Relaxed crystal structures

SrAlB3O7 (Cmme), relaxed in r2SCAN:
{"group": "Cmme", "cell": {"a": 8.089, "b": 11.849, "c": 4.41}, "sites": [["Sr", "4e", 0.25, 0.25, 0], ["Al", "4c", 0, 0, 0], ["B", "4b", 0.25, 0, 0.5], ["B", "8m", 0, 0.1353, 0.4629], ["O", "4g", 0, 0.25, 0.3461], ["O", "8m", 0, 0.1282, 0.7779], ["O", "16o", 0.145, 0.072, 0.304]]}

SrScB3O7 (Cmme), relaxed in r2SCAN:
{"group": "Cmme", "cell": {"a": 8.133, "b": 12.009, "c": 4.712}, "sites": [["Sr", "4e", 0.25, 0.25, 0], ["Sc", "4c", 0, 0, 0], ["B", "4b", 0.25, 0, 0.5], ["B", "8m", 0, 0.139, 0.4595], ["O", "4g", 0, 0.25, 0.3309], ["O", "8m", 0, 0.1367, 0.7548], ["O", "16o", 0.1478, 0.0747, 0.3198]]}
